Relaxed structures from a DFT study of these cases:
- dicarbonyl(cyclopentadienyl)(ethyl)ruthenium adsorbed on amorphous HfO2 with 6.7 OH per nm²
- the reaction O-H* + RuCpEt(CO)2 → O-RuEt(CO)2* + CpH (RuCpEt(CO)2 = dicarbonyl(cyclopentadienyl)(ethyl)ruthenium) on amorphous HfO2 with 6.7 OH per nm²
- the reaction O-H* + RuCpEt(CO)2 → O-Ru(C5H5)(CO)2* + C2H6 (RuCpEt(CO)2 = dicarbonyl(cyclopentadienyl)(ethyl)ruthenium) on amorphous HfO2 with 6.7 OH per nm²
- the reaction RuCpEt(CO)2 → Ru(C5H5)(CO)2* + Et* (RuCpEt(CO)2 = dicarbonyl(cyclopentadienyl)(ethyl)ruthenium) on amorphous HfO2 with 6.7 OH per nm²

They can include metastable forms and reference structures, such as a clean host or a free molecule. Learned potentials proposed many of the starting structures, and made any amorphous part.

A slab (C9H24Hf28O65Ru), relaxed in r2SCAN+rVV10 with the first 49 atoms held:
127
Lattice="11.0452 0 0 -0.3012 10.8186 0 0 0 35" pbc="T T F"
H 3.936 6.808 6
O 4.146 7.474 6.655
H 0.503 1.544 7.021
H 2.618 3.776 7.006
O 1.034 0.885 7.479
O 1.971 3.436 7.627
H 6.892 8.544 7.691
O 1.544 9.102 7.87
O 9.528 8.735 8.066
Hf 3.057 7.979 8.209
H 4.377 10.627 8.22
O 2.018 6.307 8.3
O 4.565 9.685 8.312
O 6.901 8.256 8.61
Hf -0.088 9.996 8.558
O 10.165 4.413 8.75
Hf 2.333 1.742 8.914
O 4.261 1.958 8.916
Hf 1.026 4.792 8.981
H 6.879 6.044 8.958
O 9.872 0.572 9.287
O 6.962 5.309 9.578
O 7.57 2.533 9.751
Hf 8.725 8.243 9.782
O 1.72 0.124 9.932
Hf 5.617 9.168 10.042
O 1.548 3.061 10.13
Hf 8.717 4.309 10.109
O 3.958 7.954 10.117
Hf 5.618 2.347 10.356
O 9.403 6.454 10.39
O 10.53 9.066 10.431
O 5.564 0.263 10.567
Hf 8.797 1.012 10.78
O 7.66 9.826 10.836
O 0.983 5.385 10.872
O 5.046 4.194 10.951
O 6.887 7.56 10.973
O 9.74 2.813 11.216
Hf 6.206 5.764 11.69
O 1.466 8.172 11.661
Hf 0.732 10.249 11.7
Hf -0.152 6.857 11.828
Hf 0.517 3.438 11.92
O 7.726 4.499 11.956
O 4.279 2.08 12.061
O 6.846 1.814 12.203
Hf 3.387 7.977 12.179
O 5.192 9.052 12.168
O 9.96 0.163 12.26
O 0.985 1.476 12.341
O 4.171 6.112 12.325
O 2.799 10.175 12.548
Hf 5.155 0.302 12.634
O 10.309 5.038 12.612
Hf 7.378 8.698 12.747
Hf 4.025 4.01 12.76
O 9.403 8.089 12.786
O 2.092 3.864 13.16
O 6.715 6.894 13.466
O 6.687 10.459 13.5
Hf 7.477 3.127 13.613
O 5.764 4.229 13.615
O 0.455 9.902 13.727
O 0.386 6.875 13.922
Hf 10.791 1.063 13.986
O -0.061 3.15 14.227
O 3.03 8.112 14.238
O 8.864 1.726 14.261
O 4.421 0.179 14.525
Hf 10.222 5.134 14.603
O 8.253 4.739 14.734
Hf 10.162 8.577 14.741
O 7.949 8.758 14.835
Hf 2.257 10.077 14.752
H 5.797 4.86 14.937
O 3.226 5.188 15.012
Hf 7.922 0.13 15.149
O 1.561 1.216 15.094
O 6.578 1.865 15.124
Hf 1.874 3.329 15.163
O 3.897 2.843 15.34
Hf 7.422 6.688 15.37
Hf 1.946 6.795 15.371
O 9.639 10.511 15.391
O 9.464 6.83 15.633
O 0.789 5.067 15.796
O 5.888 5.299 15.855
O 1.001 8.617 15.859
Hf 4.942 1.308 16.108
O 3.141 10.634 16.705
O 6.247 10.669 16.704
Hf 4.197 4.655 16.815
O 9.642 3.665 16.937
O 6.671 7.628 16.977
H 6.155 9.739 16.988
H 0.484 0.252 17.064
O 2.976 6.454 17.165
O 2.326 3.605 17.265
H 2.594 10.585 17.494
O 5.016 2.785 17.633
H 1.658 4.217 17.6
H 6.09 7.119 17.563
C 9.696 2.871 17.776
H 3.189 6.919 17.978
C 0.334 0.237 18.132
H 9.489 9.513 18.379
H 5.493 2.729 18.465
O 4.922 5.519 18.5
C 10.15 10.243 18.823
H 1.771 1.797 18.856
H 5.636 5.146 19.022
C 1.013 1.062 19.089
Ru 9.851 1.62 19.116
C 8.022 1.552 19.352
H 8.985 4.886 19.386
O 6.879 1.519 19.531
C 10.246 10.558 20.22
C 0.5 0.734 20.374
H 7.849 4.028 20.428
C 8.88 4.384 20.35
C 9.88 3.257 20.525
H 10.9 3.646 20.471
H 9.676 10.102 21.014
H 9.013 5.147 21.126
H 0.788 1.198 21.305
H 9.752 2.792 21.506

A slab (C9H24Hf28O65Ru), relaxed in r2SCAN+rVV10 with the first 49 atoms held:
127
Lattice="11.0452 0 0 -0.3012 10.8186 0 0 0 35" pbc="T T F"
H 3.936 6.808 6
O 4.146 7.474 6.655
H 0.503 1.544 7.021
H 2.618 3.776 7.006
O 1.034 0.885 7.479
O 1.971 3.436 7.627
H 6.892 8.544 7.691
O 1.544 9.102 7.87
O 9.528 8.735 8.066
Hf 3.057 7.979 8.209
H 4.377 10.627 8.22
O 2.018 6.307 8.3
O 4.565 9.685 8.312
O 6.901 8.256 8.61
Hf -0.088 9.996 8.558
O 10.165 4.413 8.75
Hf 2.333 1.742 8.914
O 4.261 1.958 8.916
Hf 1.026 4.792 8.981
H 6.879 6.044 8.958
O 9.872 0.572 9.287
O 6.962 5.309 9.578
O 7.57 2.533 9.751
Hf 8.725 8.243 9.782
O 1.72 0.124 9.932
Hf 5.617 9.168 10.042
O 1.548 3.061 10.13
Hf 8.717 4.309 10.109
O 3.958 7.954 10.117
Hf 5.618 2.347 10.356
O 9.403 6.454 10.39
O 10.53 9.066 10.431
O 5.564 0.263 10.567
Hf 8.797 1.012 10.78
O 7.66 9.826 10.836
O 0.983 5.385 10.872
O 5.046 4.194 10.951
O 6.887 7.56 10.973
O 9.74 2.813 11.216
Hf 6.206 5.764 11.69
O 1.466 8.172 11.661
Hf 0.732 10.249 11.7
Hf -0.152 6.857 11.828
Hf 0.517 3.438 11.92
O 7.726 4.499 11.956
O 4.279 2.08 12.061
O 6.846 1.814 12.203
Hf 3.387 7.977 12.179
O 5.192 9.052 12.168
O 9.957 0.162 12.261
O 0.982 1.473 12.33
O 4.175 6.114 12.331
O 2.8 10.179 12.549
Hf 5.15 0.3 12.636
O 10.291 5.046 12.59
Hf 7.379 8.699 12.746
Hf 4.026 4.003 12.769
O 9.4 8.092 12.788
O 2.092 3.876 13.163
O 6.733 6.885 13.465
O 6.69 10.461 13.495
Hf 7.484 3.124 13.607
O 5.775 4.239 13.609
O 0.455 9.898 13.725
O 0.387 6.875 13.918
Hf 10.788 1.065 13.983
O -0.068 3.159 14.178
O 3.012 8.111 14.242
O 8.859 1.723 14.258
O 4.434 0.147 14.535
Hf 10.225 5.147 14.576
Hf 10.156 8.588 14.736
O 8.281 4.698 14.801
O 7.936 8.758 14.846
Hf 2.248 10.092 14.759
H 5.797 4.854 14.92
O 3.206 5.206 15.019
Hf 7.911 0.136 15.147
O 1.579 1.217 15.052
O 6.569 1.87 15.102
Hf 1.849 3.32 15.163
O 3.889 2.857 15.285
Hf 7.417 6.679 15.369
Hf 1.931 6.798 15.373
O 9.631 10.51 15.372
O 9.457 6.837 15.621
O 0.749 5.048 15.809
O 5.882 5.3 15.838
O 0.985 8.621 15.872
Hf 4.924 1.341 16.086
O 3.097 10.71 16.721
O 6.215 10.685 16.697
Hf 4.191 4.679 16.805
O 10.563 2.374 16.96
O 6.631 7.625 16.958
H 6.093 9.751 16.951
O 2.366 3.59 17.242
O 2.957 6.467 17.171
H 2.777 0.024 17.444
H 8.629 8.959 17.402
H 6.061 7.098 17.542
O 5.063 2.82 17.603
H 1.678 4.141 17.634
C 10.204 1.62 17.761
H 3.174 6.929 17.984
H 0.169 9.21 18.144
H 5.687 2.831 18.335
C 8.994 9.213 18.383
O 4.925 5.561 18.48
C 10.359 9.335 18.795
H 1.59 1.992 18.943
H 5.603 5.158 19.026
Ru 9.637 0.548 19.148
C 8.246 1.721 19.419
H 7.094 9.394 19.511
C 8.172 9.422 19.511
O 7.345 2.435 19.563
H 1.737 0.618 20.037
C 1.383 1.649 19.959
C 10.362 9.598 20.187
C 10.96 1.788 20.329
H 10.654 2.831 20.252
H 2.008 2.253 20.627
C 9.016 9.675 20.639
H 0.19 9.752 20.801
H 10.778 1.474 21.359
H 8.693 9.856 21.652

A slab (C9H24Hf28O65Ru), relaxed in r2SCAN+rVV10 with the first 49 atoms held:
127
Lattice="11.0452 0 0 -0.3012 10.8186 0 0 0 35" pbc="T T F"
H 3.936 6.808 6
O 4.146 7.474 6.655
H 0.503 1.544 7.021
H 2.618 3.776 7.006
O 1.034 0.885 7.479
O 1.971 3.436 7.627
H 6.892 8.544 7.691
O 1.544 9.102 7.87
O 9.528 8.735 8.066
Hf 3.057 7.979 8.209
H 4.377 10.627 8.22
O 2.018 6.307 8.3
O 4.565 9.685 8.312
O 6.901 8.256 8.61
Hf -0.088 9.996 8.558
O 10.165 4.413 8.75
Hf 2.333 1.742 8.914
O 4.261 1.958 8.916
Hf 1.026 4.792 8.981
H 6.879 6.044 8.958
O 9.872 0.572 9.287
O 6.962 5.309 9.578
O 7.57 2.533 9.751
Hf 8.725 8.243 9.782
O 1.72 0.124 9.932
Hf 5.617 9.168 10.042
O 1.548 3.061 10.13
Hf 8.717 4.309 10.109
O 3.958 7.954 10.117
Hf 5.618 2.347 10.356
O 9.403 6.454 10.39
O 10.53 9.066 10.431
O 5.564 0.263 10.567
Hf 8.797 1.012 10.78
O 7.66 9.826 10.836
O 0.983 5.385 10.872
O 5.046 4.194 10.951
O 6.887 7.56 10.973
O 9.74 2.813 11.216
Hf 6.206 5.764 11.69
O 1.466 8.172 11.661
Hf 0.732 10.249 11.7
Hf -0.152 6.857 11.828
Hf 0.517 3.438 11.92
O 7.726 4.499 11.956
O 4.279 2.08 12.061
O 6.846 1.814 12.203
Hf 3.387 7.977 12.179
O 5.192 9.052 12.168
O 9.985 0.157 12.238
O 0.994 1.487 12.344
O 4.169 6.112 12.331
Hf 5.169 0.3 12.642
O 10.292 5.035 12.59
O 2.796 10.175 12.55
Hf 4.025 3.995 12.767
O 9.403 8.092 12.799
Hf 7.377 8.703 12.757
O 2.082 3.901 13.17
O 6.731 6.889 13.469
O 6.692 10.458 13.519
Hf 7.475 3.124 13.606
O 5.771 4.261 13.604
O 0.454 9.9 13.727
O 0.393 6.862 13.912
Hf 10.786 1.06 13.975
O 8.854 1.712 14.19
O -0.077 3.152 14.233
O 3.016 8.111 14.247
O 4.42 0.148 14.527
Hf 10.228 5.138 14.572
Hf 10.154 8.595 14.748
O 8.284 4.695 14.818
Hf 2.245 10.091 14.76
H 5.779 4.886 14.912
O 7.937 8.753 14.86
O 1.559 1.228 15.077
O 6.548 1.871 15.07
O 3.2 5.216 15.052
Hf 7.925 0.161 15.182
Hf 1.86 3.323 15.163
O 3.891 2.863 15.255
Hf 7.434 6.686 15.375
Hf 1.918 6.805 15.363
O 9.636 10.513 15.365
O 9.476 6.828 15.621
O 0.741 5.049 15.828
O 5.868 5.326 15.836
O 0.986 8.613 15.866
Hf 4.916 1.336 16.075
O 3.083 10.715 16.717
O 6.166 10.67 16.676
Hf 4.193 4.69 16.81
O 8.684 1.629 17.016
O 6.735 7.56 17.037
H 6.054 9.746 16.956
O 2.369 3.588 17.245
O 2.929 6.479 17.209
H 2.746 0.052 17.42
O 5.062 2.826 17.569
H 1.652 4.112 17.622
H 9.788 5.856 17.588
H 6.201 6.994 17.613
C 9.167 2.316 17.815
H 3.118 7.132 17.885
H 5.537 2.956 18.393
O 5.054 5.371 18.525
C 9.774 5.497 18.606
H 7.584 5.22 19.035
H 0.887 5.509 19.138
O 1.166 1.357 19.194
C 0.292 2.105 19.191
Ru 9.888 3.268 19.2
H 4.679 5.94 19.198
H 7.066 1.447 19.283
C 8.611 5.166 19.374
C -0.136 5.315 19.427
H 9.26 0.807 20.224
C 7.362 1.815 20.269
C 8.874 1.806 20.431
H 6.935 2.814 20.398
C 9.046 4.802 20.674
C 10.463 4.872 20.716
H 6.887 1.16 21.008
H 9.166 2.059 21.452
H 8.409 4.481 21.484
H 0.041 4.665 21.572

A slab (C9H24Hf28O65Ru), relaxed in r2SCAN+rVV10 with the first 49 atoms held:
127
Lattice="11.0452 0 0 -0.3012 10.8186 0 0 0 35" pbc="T T F"
H 3.936 6.808 6
O 4.146 7.474 6.655
H 0.503 1.544 7.021
H 2.618 3.776 7.006
O 1.034 0.885 7.479
O 1.971 3.436 7.627
H 6.892 8.544 7.691
O 1.544 9.102 7.87
O 9.528 8.735 8.066
Hf 3.057 7.979 8.209
H 4.377 10.627 8.22
O 2.018 6.307 8.3
O 4.565 9.685 8.312
O 6.901 8.256 8.61
Hf -0.088 9.996 8.558
O 10.165 4.413 8.75
Hf 2.333 1.742 8.914
O 4.261 1.958 8.916
Hf 1.026 4.792 8.981
H 6.879 6.044 8.958
O 9.872 0.572 9.287
O 6.962 5.309 9.578
O 7.57 2.533 9.751
Hf 8.725 8.243 9.782
O 1.72 0.124 9.932
Hf 5.617 9.168 10.042
O 1.548 3.061 10.13
Hf 8.717 4.309 10.109
O 3.958 7.954 10.117
Hf 5.618 2.347 10.356
O 9.403 6.454 10.39
O 10.53 9.066 10.431
O 5.564 0.263 10.567
Hf 8.797 1.012 10.78
O 7.66 9.826 10.836
O 0.983 5.385 10.872
O 5.046 4.194 10.951
O 6.887 7.56 10.973
O 9.74 2.813 11.216
Hf 6.206 5.764 11.69
O 1.466 8.172 11.661
Hf 0.732 10.249 11.7
Hf -0.152 6.857 11.828
Hf 0.517 3.438 11.92
O 7.726 4.499 11.956
O 4.279 2.08 12.061
O 6.846 1.814 12.203
Hf 3.387 7.977 12.179
O 5.192 9.052 12.168
O 9.974 0.159 12.247
O 0.987 1.481 12.344
O 4.172 6.113 12.329
O 2.799 10.171 12.545
Hf 5.167 0.303 12.637
O 10.299 5.038 12.597
Hf 4.022 4.003 12.761
O 9.399 8.089 12.79
Hf 7.375 8.708 12.754
O 2.086 3.874 13.167
O 6.727 6.887 13.465
O 6.688 10.462 13.52
Hf 7.479 3.12 13.613
O 5.767 4.238 13.606
O 0.456 9.898 13.727
O 0.387 6.871 13.92
Hf 10.789 1.06 13.985
O 8.858 1.712 14.22
O -0.076 3.154 14.236
O 3.013 8.113 14.246
O 4.407 0.188 14.514
Hf 10.224 5.148 14.582
Hf 10.15 8.584 14.739
O 8.278 4.7 14.796
Hf 2.251 10.087 14.752
H 5.79 4.852 14.918
O 7.939 8.755 14.85
O 3.201 5.204 15.02
O 1.564 1.226 15.084
O 6.563 1.871 15.104
Hf 7.926 0.152 15.182
Hf 1.859 3.328 15.168
O 3.893 2.863 15.323
Hf 7.414 6.677 15.363
Hf 1.928 6.802 15.378
O 9.642 10.501 15.37
O 9.454 6.833 15.632
O 0.744 5.054 15.825
O 5.878 5.295 15.838
O 0.98 8.613 15.876
Hf 4.928 1.317 16.091
O 6.163 10.632 16.662
O 3.123 10.654 16.696
Hf 4.186 4.669 16.802
H 6.034 9.695 16.898
O 6.617 7.614 16.956
O 8.777 1.457 17.22
O 2.963 6.463 17.173
O 2.34 3.614 17.254
H 2.517 10.73 17.439
H 6.033 7.086 17.526
O 5.034 2.796 17.624
H 1.668 4.199 17.622
H 1.019 1.01 17.898
H 3.186 6.93 17.982
H 8.333 8.387 18.027
H -0.027 8.835 18.067
C 9.122 0.863 18.163
H 5.503 2.802 18.46
O 4.932 5.547 18.48
C 1.352 0.955 18.938
C 8.943 8.602 18.895
C 10.355 8.842 18.924
H 2.168 1.678 19.048
H 5.654 5.182 18.994
H 1.46 10.773 19.106
Ru 9.293 10.736 19.647
H 10.94 2.285 19.797
C 0.222 1.251 19.908
C 8.453 8.679 20.219
C 10.723 9.048 20.282
H 7.425 8.546 20.521
H 0.669 9.271 20.644
C 8.562 1.065 20.67
H 0.546 1.126 20.944
C 9.559 8.966 21.084
O 7.892 1.768 21.29
H 9.517 9.079 22.156

A slab (C9H24Hf28O65Ru), relaxed in r2SCAN+rVV10 with the first 49 atoms held:
127
Lattice="11.0452 0 0 -0.3012 10.8186 0 0 0 35" pbc="T T F"
H 3.936 6.808 6
O 4.146 7.474 6.655
H 0.503 1.544 7.021
H 2.618 3.776 7.006
O 1.034 0.885 7.479
O 1.971 3.436 7.627
H 6.892 8.544 7.691
O 1.544 9.102 7.87
O 9.528 8.735 8.066
Hf 3.057 7.979 8.209
H 4.377 10.627 8.22
O 2.018 6.307 8.3
O 4.565 9.685 8.312
O 6.901 8.256 8.61
Hf -0.088 9.996 8.558
O 10.165 4.413 8.75
Hf 2.333 1.742 8.914
O 4.261 1.958 8.916
Hf 1.026 4.792 8.981
H 6.879 6.044 8.958
O 9.872 0.572 9.287
O 6.962 5.309 9.578
O 7.57 2.533 9.751
Hf 8.725 8.243 9.782
O 1.72 0.124 9.932
Hf 5.617 9.168 10.042
O 1.548 3.061 10.13
Hf 8.717 4.309 10.109
O 3.958 7.954 10.117
Hf 5.618 2.347 10.356
O 9.403 6.454 10.39
O 10.53 9.066 10.431
O 5.564 0.263 10.567
Hf 8.797 1.012 10.78
O 7.66 9.826 10.836
O 0.983 5.385 10.872
O 5.046 4.194 10.951
O 6.887 7.56 10.973
O 9.74 2.813 11.216
Hf 6.206 5.764 11.69
O 1.466 8.172 11.661
Hf 0.732 10.249 11.7
Hf -0.152 6.857 11.828
Hf 0.517 3.438 11.92
O 7.726 4.499 11.956
O 4.279 2.08 12.061
O 6.846 1.814 12.203
Hf 3.387 7.977 12.179
O 5.192 9.052 12.168
O 9.951 0.164 12.268
O 0.975 1.473 12.326
O 4.175 6.113 12.329
Hf 5.151 0.298 12.631
O 10.29 5.042 12.591
O 2.799 10.182 12.551
Hf 7.382 8.698 12.745
Hf 4.03 4.002 12.779
O 9.402 8.092 12.794
O 2.091 3.877 13.161
O 6.735 6.885 13.466
O 6.691 10.463 13.492
Hf 7.488 3.128 13.6
O 5.785 4.251 13.608
O 0.449 9.899 13.724
O 0.386 6.87 13.916
Hf 10.791 1.061 13.987
O -0.067 3.154 14.19
O 3.018 8.11 14.236
O 8.862 1.727 14.264
O 4.452 0.132 14.537
Hf 10.229 5.148 14.577
O 8.287 4.69 14.825
Hf 10.158 8.596 14.751
O 7.932 8.76 14.844
Hf 2.251 10.088 14.755
H 5.807 4.87 14.918
O 1.608 1.214 15.018
O 3.207 5.218 15.004
Hf 7.914 0.137 15.142
O 6.572 1.885 15.103
O 3.903 2.866 15.242
Hf 1.855 3.312 15.155
Hf 7.43 6.697 15.375
Hf 1.926 6.804 15.365
O 9.626 10.514 15.385
O 9.466 6.835 15.623
O 0.748 5.041 15.812
O 5.89 5.312 15.84
O 0.99 8.624 15.856
Hf 4.917 1.349 16.066
O 3.111 10.703 16.708
O 6.262 10.749 16.741
Hf 4.18 4.705 16.792
O 10.845 2.205 17.017
O 6.707 7.592 17.016
H 6.153 9.831 17.048
O 2.378 3.605 17.229
O 2.952 6.478 17.152
H 7.638 3.961 17.276
H 2.501 10.773 17.447
O 5.006 2.821 17.591
H 1.712 4.207 17.581
H 6.069 7.103 17.558
C 10.505 2.809 17.943
H 3.054 6.873 18.021
C 7.77 4.047 18.347
H 5.398 2.852 18.465
O 4.874 5.551 18.494
H 8.198 6.216 18.632
H 5.6 5.193 19.009
H 7.442 1.939 19.059
C 8.069 5.233 19.062
C 7.657 2.971 19.296
Ru 9.782 3.747 19.339
C 0.204 4.869 19.495
H 10.463 0.541 19.638
O 1.103 5.582 19.593
H 0.803 2.437 20.54
C 8.141 4.899 20.457
C 10.267 0.979 20.619
C 7.875 3.515 20.592
C 10.772 2.409 20.711
H 9.192 0.902 20.797
H 8.341 5.589 21.262
H 10.762 0.343 21.363
H 7.881 2.959 21.517
H 10.592 2.828 21.705

A slab (C9H24Hf28O65Ru), relaxed in r2SCAN+rVV10 with the first 49 atoms held:
127
Lattice="11.0452 0 0 -0.3012 10.8186 0 0 0 35" pbc="T T F"
H 3.936 6.808 6
O 4.146 7.474 6.655
H 0.503 1.544 7.021
H 2.618 3.776 7.006
O 1.034 0.885 7.479
O 1.971 3.436 7.627
H 6.892 8.544 7.691
O 1.544 9.102 7.87
O 9.528 8.735 8.066
Hf 3.057 7.979 8.209
H 4.377 10.627 8.22
O 2.018 6.307 8.3
O 4.565 9.685 8.312
O 6.901 8.256 8.61
Hf -0.088 9.996 8.558
O 10.165 4.413 8.75
Hf 2.333 1.742 8.914
O 4.261 1.958 8.916
Hf 1.026 4.792 8.981
H 6.879 6.044 8.958
O 9.872 0.572 9.287
O 6.962 5.309 9.578
O 7.57 2.533 9.751
Hf 8.725 8.243 9.782
O 1.72 0.124 9.932
Hf 5.617 9.168 10.042
O 1.548 3.061 10.13
Hf 8.717 4.309 10.109
O 3.958 7.954 10.117
Hf 5.618 2.347 10.356
O 9.403 6.454 10.39
O 10.53 9.066 10.431
O 5.564 0.263 10.567
Hf 8.797 1.012 10.78
O 7.66 9.826 10.836
O 0.983 5.385 10.872
O 5.046 4.194 10.951
O 6.887 7.56 10.973
O 9.74 2.813 11.216
Hf 6.206 5.764 11.69
O 1.466 8.172 11.661
Hf 0.732 10.249 11.7
Hf -0.152 6.857 11.828
Hf 0.517 3.438 11.92
O 7.726 4.499 11.956
O 4.279 2.08 12.061
O 6.846 1.814 12.203
Hf 3.387 7.977 12.179
O 5.192 9.052 12.168
O 9.962 0.162 12.259
O 0.983 1.475 12.336
O 4.171 6.114 12.329
Hf 5.155 0.3 12.636
O 10.289 5.039 12.586
O 2.798 10.18 12.553
Hf 4.025 4.003 12.767
O 9.403 8.092 12.795
Hf 7.378 8.69 12.752
O 2.089 3.873 13.16
O 6.733 6.88 13.471
O 6.691 10.455 13.495
Hf 7.48 3.126 13.608
O 5.772 4.243 13.609
O 0.453 9.903 13.728
O 0.396 6.865 13.907
Hf 10.788 1.064 13.987
O 8.858 1.722 14.247
O -0.068 3.157 14.199
O 3.027 8.115 14.241
O 4.438 0.149 14.535
Hf 10.23 5.142 14.57
Hf 10.159 8.597 14.746
O 8.283 4.702 14.808
Hf 2.251 10.093 14.759
H 5.78 4.888 14.912
O 7.931 8.75 14.853
O 3.202 5.194 15.01
Hf 7.915 0.136 15.144
O 1.574 1.222 15.063
O 6.565 1.868 15.092
Hf 1.855 3.322 15.161
O 3.892 2.854 15.289
Hf 7.438 6.678 15.388
Hf 1.94 6.8 15.354
O 9.626 10.514 15.382
O 9.48 6.833 15.618
O 0.75 5.053 15.814
O 5.865 5.329 15.832
O 0.988 8.609 15.857
Hf 4.928 1.34 16.089
O 3.115 10.689 16.712
O 6.255 10.729 16.73
Hf 4.187 4.673 16.801
O 10.17 2.66 17.092
O 6.768 7.538 17.07
H 6.155 9.82 17.059
O 2.357 3.579 17.245
O 2.959 6.473 17.157
H 2.506 10.763 17.451
O 5.061 2.824 17.594
H 10.699 6.655 17.557
H 6.15 7.024 17.614
H 1.667 4.116 17.653
H 3.211 6.969 17.94
C 10.019 3.39 17.975
H 5.639 2.88 18.362
O 4.886 5.534 18.499
C 10.562 6.502 18.615
H 8.468 7.191 18.892
H 5.506 5.085 19.077
H 1.491 5.679 19.301
C 9.371 6.78 19.323
Ru 9.746 4.514 19.416
C 0.472 5.955 19.53
C 8.051 3.846 19.598
O 6.966 3.451 19.729
H 10.308 1.943 20.159
C 10.467 2.9 20.657
H 0.502 3.06 20.705
C 9.583 6.404 20.693
C -0.138 5.914 20.812
H 8.868 6.497 21.496
H 0.318 5.539 21.715
H 8.783 2.648 22.008
C 9.852 2.868 22.045
H 9.967 3.816 22.576
H 10.322 2.092 22.66

A slab (C4H18Hf28O65Ru), relaxed in r2SCAN+rVV10 with the first 49 atoms held:
116
Lattice="11.0452 0 0 -0.3012 10.8186 0 0 0 35" pbc="T T F"
H 3.936 6.808 6
O 4.146 7.474 6.655
H 0.503 1.544 7.021
H 2.618 3.776 7.006
O 1.034 0.885 7.479
O 1.971 3.436 7.627
H 6.892 8.544 7.691
O 1.544 9.102 7.87
O 9.528 8.735 8.066
Hf 3.057 7.979 8.209
H 4.377 10.627 8.22
O 2.018 6.307 8.3
O 4.565 9.685 8.312
O 6.901 8.256 8.61
Hf -0.088 9.996 8.558
O 10.165 4.413 8.75
Hf 2.333 1.742 8.914
O 4.261 1.958 8.916
Hf 1.026 4.792 8.981
H 6.879 6.044 8.958
O 9.872 0.572 9.287
O 6.962 5.309 9.578
O 7.57 2.533 9.751
Hf 8.725 8.243 9.782
O 1.72 0.124 9.932
Hf 5.617 9.168 10.042
O 1.548 3.061 10.13
Hf 8.717 4.309 10.109
O 3.958 7.954 10.117
Hf 5.618 2.347 10.356
O 9.403 6.454 10.39
O 10.53 9.066 10.431
O 5.564 0.263 10.567
Hf 8.797 1.012 10.78
O 7.66 9.826 10.836
O 0.983 5.385 10.872
O 5.046 4.194 10.951
O 6.887 7.56 10.973
O 9.74 2.813 11.216
Hf 6.206 5.764 11.69
O 1.466 8.172 11.661
Hf 0.732 10.249 11.7
Hf -0.152 6.857 11.828
Hf 0.517 3.438 11.92
O 7.726 4.499 11.956
O 4.279 2.08 12.061
O 6.846 1.814 12.203
Hf 3.387 7.977 12.179
O 5.192 9.052 12.168
O 9.956 0.159 12.264
O 0.982 1.476 12.341
O 4.178 6.111 12.341
O 2.795 10.17 12.537
Hf 5.152 0.302 12.636
O 10.299 5.038 12.6
Hf 7.389 8.704 12.741
Hf 4.039 3.989 12.804
O 9.415 8.091 12.793
O 2.088 3.878 13.149
O 6.748 6.892 13.472
O 6.688 10.459 13.495
Hf 7.485 3.129 13.611
O 5.793 4.281 13.645
O 0.457 9.904 13.732
O 0.403 6.864 13.914
Hf 10.787 1.057 13.987
O -0.07 3.152 14.22
O 3.03 8.114 14.237
O 8.865 1.73 14.252
O 4.402 0.202 14.504
Hf 10.239 5.153 14.585
O 8.294 4.713 14.798
Hf 10.171 8.602 14.754
O 7.96 8.768 14.826
Hf 2.269 10.094 14.751
H 5.851 4.891 14.954
O 3.209 5.188 14.992
Hf 7.916 0.14 15.141
O 1.568 1.224 15.075
O 6.578 1.884 15.107
Hf 1.856 3.3 15.131
O 3.896 2.87 15.185
Hf 7.45 6.715 15.367
Hf 1.945 6.809 15.354
O 9.634 10.524 15.393
O 9.479 6.843 15.621
O 0.77 5.04 15.825
O 5.92 5.33 15.899
O 1.004 8.599 15.865
Hf 4.952 1.33 16.122
Hf 4.213 4.579 16.693
O 3.152 10.623 16.678
O 6.237 10.686 16.683
O 6.668 7.737 16.922
H 6.152 9.75 16.955
O 3.106 6.499 17.098
O 2.328 3.559 17.275
O 4.914 2.751 17.541
H 2.636 10.526 17.484
H 1.645 4.173 17.574
H 6.129 7.268 17.564
H 3.063 7.005 17.911
O 4.471 4.885 18.772
Ru 3.755 2.918 19.263
H 4.109 5.595 19.305
C 3.162 1.213 19.479
O 2.78 0.13 19.631
H 6.103 2.081 19.783
C 5.389 2.496 20.502
H 6.258 4.487 20.491
C 2.737 3.385 20.721
H 5.139 1.722 21.228
C 5.956 3.716 21.199
O 2.108 3.703 21.634
H 6.842 3.433 21.779
H 5.242 4.156 21.9
